Relaxed structures from a DFT study of Zr on Mo's site beside an adatom of H in free-standing monolayer 2H-MoS2

They can include metastable forms and reference structures, such as a clean host or a free molecule. Learned potentials proposed many of the starting structures, and made any amorphous part.

A slab (HMo35S72Zr, charge +1, net moment 2 μB), relaxed in rev-vdW-DF2:
109
Lattice="19.0201 0 0 -9.5101 16.4719 0 0 0 19" pbc="T T F"
S 3.18 1.836 7.309
S 6.349 1.83 7.302
S 9.506 1.832 7.304
S 12.668 1.833 7.314
S 15.835 1.833 7.323
S -0.002 1.968 7.27
S -1.601 4.63 7.301
S 1.6 4.629 7.301
S 4.759 4.583 7.302
S 7.926 4.576 7.302
S 11.088 4.574 7.304
S 14.252 4.583 7.304
S -3.174 7.334 7.299
S -0.001 7.344 7.298
S 3.173 7.338 7.299
S 6.339 7.317 7.304
S 9.505 7.316 7.304
S 12.677 7.32 7.302
S -4.746 10.056 7.299
S -1.58 10.07 7.3
S 1.583 10.069 7.303
S 4.743 10.055 7.307
S 7.921 10.055 7.315
S 11.095 10.051 7.305
S -6.303 12.772 7.303
S -3.151 12.799 7.298
S 0.001 12.809 7.303
S 3.157 12.804 7.312
S 6.3 12.764 7.311
S 9.504 12.796 7.323
S -7.807 15.488 7.271
S -4.702 15.544 7.302
S 4.693 15.545 7.31
S -1.569 15.551 7.3
S 1.569 15.553 7.307
S 7.814 15.494 7.354
Zr 0.05 0.03 8.851
Mo 9.508 0 8.876
Mo 15.732 0.001 8.894
Mo 4.762 2.749 8.87
Mo 7.925 2.748 8.873
Mo 11.083 2.747 8.877
Mo -1.6 2.816 8.873
Mo 1.606 2.809 8.868
Mo 14.254 2.757 8.88
Mo -0.002 5.525 8.871
Mo 3.183 5.519 8.871
Mo 6.342 5.489 8.873
Mo 9.507 5.489 8.873
Mo 12.671 5.494 8.873
Mo 15.833 5.514 8.872
Mo -4.756 8.236 8.872
Mo -1.587 8.247 8.872
Mo 1.585 8.244 8.873
Mo 4.754 8.233 8.876
Mo 7.921 8.225 8.877
Mo 11.093 8.226 8.873
Mo -3.162 10.975 8.872
Mo 0.001 10.982 8.874
Mo 3.162 10.974 8.88
Mo 6.319 10.951 8.887
Mo 9.515 10.965 8.881
Mo 12.692 10.955 8.873
Mo 7.87 13.624 8.895
Mo -7.876 13.68 8.874
Mo -4.725 13.708 8.872
Mo -1.578 13.722 8.874
Mo 1.574 13.723 8.88
Mo 4.732 13.714 8.886
Mo -6.276 16.458 8.868
Mo -3.139 16.47 8.872
Mo 3.134 16.47 8.887
S 3.178 1.836 10.427
S 6.346 1.831 10.441
S 9.501 1.834 10.446
S 12.662 1.842 10.449
S 15.836 1.853 10.44
S -1.598 4.63 10.443
S 1.6 4.624 10.438
S 4.758 4.58 10.44
S 7.925 4.576 10.443
S 11.088 4.578 10.444
S 14.252 4.591 10.445
S -3.174 7.335 10.444
S -0.003 7.342 10.446
S 3.171 7.334 10.448
S 6.338 7.312 10.446
S 9.508 7.313 10.444
S 12.678 7.32 10.443
S 7.925 10.045 10.449
S 11.103 10.047 10.445
S -4.745 10.056 10.444
S -1.582 10.068 10.445
S 1.578 10.065 10.448
S -6.302 12.774 10.442
S -3.153 12.799 10.446
S -0.004 12.806 10.448
S 9.522 12.786 10.443
S -4.706 15.545 10.438
S 7.825 15.499 10.404
S -1.574 15.551 10.448
S 0 1.963 10.463
S 4.736 10.045 10.455
S 3.149 12.8 10.453
S 6.29 12.753 10.469
S -7.811 15.493 10.464
S 4.679 15.542 10.469
S 1.558 15.551 10.455
H 7.547 15.34 11.73

A slab (HMo35S72Zr, net moment 1 μB), relaxed in rev-vdW-DF2:
109
Lattice="19.0201 0 0 -9.5101 16.4719 0 0 0 19" pbc="T T F"
S 3.168 1.829 7.322
S 6.345 1.831 7.309
S 9.507 1.83 7.311
S 12.667 1.83 7.32
S 15.833 1.837 7.325
S 0.006 1.965 7.276
S -1.602 4.621 7.309
S 1.597 4.636 7.302
S 4.758 4.58 7.309
S 7.924 4.575 7.311
S 11.089 4.575 7.312
S 14.255 4.581 7.313
S -3.174 7.335 7.305
S -0.002 7.343 7.304
S 3.172 7.337 7.307
S 6.339 7.318 7.311
S 9.506 7.316 7.312
S 12.677 7.319 7.311
S -4.745 10.056 7.305
S -1.581 10.068 7.307
S 1.582 10.07 7.309
S 4.744 10.056 7.312
S 7.918 10.055 7.32
S 11.095 10.055 7.313
S -6.309 12.774 7.309
S -3.151 12.799 7.305
S 0.002 12.807 7.309
S 3.156 12.803 7.315
S 6.306 12.77 7.316
S 9.508 12.794 7.325
S -7.805 15.494 7.276
S -4.696 15.537 7.302
S 4.702 15.548 7.316
S 7.817 15.494 7.337
S -1.57 15.55 7.307
S 1.57 15.552 7.312
Zr 0.032 0.018 8.853
Mo 9.507 -0.001 8.882
Mo 15.753 0.008 8.894
Mo 4.756 2.746 8.875
Mo 7.924 2.745 8.879
Mo 11.085 2.748 8.883
Mo -1.605 2.799 8.878
Mo 1.595 2.828 8.872
Mo 14.251 2.754 8.886
Mo -3.183 5.518 8.878
Mo -0.002 5.525 8.876
Mo 3.181 5.516 8.877
Mo 6.339 5.49 8.879
Mo 9.507 5.489 8.88
Mo 12.672 5.492 8.88
Mo -4.754 8.236 8.878
Mo -1.587 8.246 8.877
Mo 1.583 8.247 8.879
Mo 4.753 8.234 8.882
Mo 7.922 8.226 8.883
Mo 11.092 8.228 8.88
Mo -6.323 10.956 8.878
Mo -3.163 10.975 8.877
Mo 0 10.981 8.879
Mo 3.161 10.974 8.884
Mo 6.318 10.954 8.89
Mo 9.511 10.965 8.886
Mo 7.883 13.638 8.894
Mo -7.889 13.682 8.878
Mo -4.726 13.708 8.876
Mo -1.577 13.72 8.879
Mo 1.575 13.723 8.884
Mo 4.73 13.712 8.887
Mo -6.263 16.439 8.872
Mo -3.143 16.469 8.877
Mo 3.136 16.467 8.89
S 3.165 1.827 10.423
S 6.341 1.831 10.445
S 15.835 1.854 10.446
S -1.599 4.62 10.444
S 1.596 4.631 10.448
S 4.756 4.576 10.445
S 7.922 4.574 10.447
S 11.089 4.578 10.45
S 14.256 4.589 10.448
S -0.003 7.341 10.45
S 9.509 7.314 10.45
S 12.678 7.32 10.447
S -1.583 10.067 10.449
S 11.102 10.052 10.448
S -6.308 12.777 10.444
S -3.154 12.799 10.45
S 9.523 12.787 10.446
S -4.701 15.538 10.448
S 7.826 15.5 10.414
S 9.503 1.831 10.45
S 12.663 1.836 10.453
S 0.006 1.958 10.463
S -3.173 7.335 10.45
S 3.169 7.333 10.451
S 6.338 7.315 10.45
S 4.737 10.049 10.458
S 7.922 10.048 10.453
S -4.744 10.056 10.45
S 1.578 10.067 10.453
S -0.003 12.805 10.453
S 3.151 12.8 10.456
S 6.297 12.762 10.465
S -7.811 15.498 10.463
S 4.691 15.545 10.465
S -1.575 15.55 10.451
S 1.561 15.55 10.458
H 7.496 15.31 11.724

A slab (HMo35S72Zr, charge -1), relaxed in rev-vdW-DF2:
109
Lattice="19.0201 0 0 -9.5101 16.4719 0 0 0 19" pbc="T T F"
S 3.167 1.829 7.338
S 6.342 1.828 7.327
S 9.508 1.829 7.328
S 12.674 1.829 7.335
S 15.846 1.837 7.347
S 0 1.946 7.281
S -1.595 4.61 7.328
S 1.593 4.613 7.322
S 4.754 4.578 7.327
S 7.923 4.574 7.328
S 11.092 4.574 7.33
S 14.261 4.579 7.333
S -3.171 7.332 7.324
S -0.001 7.337 7.322
S 3.169 7.333 7.322
S 6.338 7.32 7.328
S 9.507 7.319 7.33
S 12.679 7.32 7.33
S -4.746 10.06 7.324
S -1.581 10.068 7.323
S 1.582 10.069 7.323
S 4.745 10.059 7.326
S 7.921 10.062 7.336
S 11.095 10.061 7.333
S -6.315 12.786 7.328
S -3.157 12.803 7.323
S 0.001 12.808 7.323
S 3.158 12.805 7.327
S 6.314 12.781 7.326
S 9.513 12.804 7.347
S -7.825 15.499 7.281
S -4.719 15.545 7.322
S -1.575 15.55 7.322
S 4.716 15.55 7.326
S 7.839 15.507 7.332
S 1.574 15.552 7.326
Zr 0.052 0.03 8.896
Mo 15.767 0.001 8.908
Mo 4.758 2.747 8.893
Mo 7.924 2.744 8.894
Mo 11.088 2.745 8.898
Mo -1.602 2.796 8.901
Mo 1.599 2.801 8.895
Mo 14.256 2.751 8.903
Mo -3.176 5.514 8.897
Mo 0.001 5.518 8.895
Mo 3.174 5.513 8.893
Mo 6.338 5.49 8.895
Mo 9.507 5.489 8.897
Mo 12.676 5.492 8.897
Mo -4.752 8.238 8.896
Mo -1.584 8.246 8.894
Mo 1.584 8.246 8.894
Mo 4.75 8.236 8.896
Mo 7.921 8.23 8.899
Mo 11.094 8.231 8.898
Mo -6.323 10.964 8.897
Mo -3.161 10.977 8.894
Mo 0.001 10.982 8.893
Mo 3.162 10.976 8.896
Mo 6.32 10.962 8.903
Mo 9.51 10.971 8.904
Mo -7.89 13.686 8.901
Mo -4.731 13.714 8.895
Mo -1.577 13.721 8.893
Mo 1.576 13.722 8.896
Mo 4.734 13.714 8.898
Mo 7.884 13.654 8.908
Mo -6.285 16.456 8.895
Mo -3.148 16.464 8.893
Mo -0.003 16.468 8.895
Mo 3.143 16.464 8.902
S 7.842 15.509 10.431
S 3.171 1.831 10.45
S 6.341 1.827 10.46
S 9.504 1.828 10.463
S 12.667 1.831 10.467
S 15.844 1.85 10.463
S 0.006 1.955 10.511
S -1.593 4.616 10.467
S 1.595 4.615 10.465
S 4.753 4.577 10.46
S 7.921 4.573 10.462
S 11.09 4.576 10.464
S 14.26 4.586 10.465
S -3.169 7.334 10.466
S 0 7.338 10.465
S 3.167 7.331 10.465
S 6.335 7.317 10.464
S 9.508 7.317 10.465
S 12.68 7.321 10.464
S -4.743 10.06 10.467
S -1.581 10.069 10.464
S 1.58 10.068 10.465
S 4.738 10.053 10.469
S 7.919 10.055 10.468
S 11.102 10.057 10.465
S -6.309 12.785 10.467
S -3.155 12.803 10.465
S -0.001 12.806 10.465
S 3.154 12.802 10.466
S 6.301 12.772 10.478
S 9.524 12.796 10.463
S -7.814 15.499 10.511
S -4.715 15.545 10.466
S -1.577 15.549 10.465
S 1.565 15.549 10.468
S 4.701 15.544 10.477
H 7.45 15.283 11.719
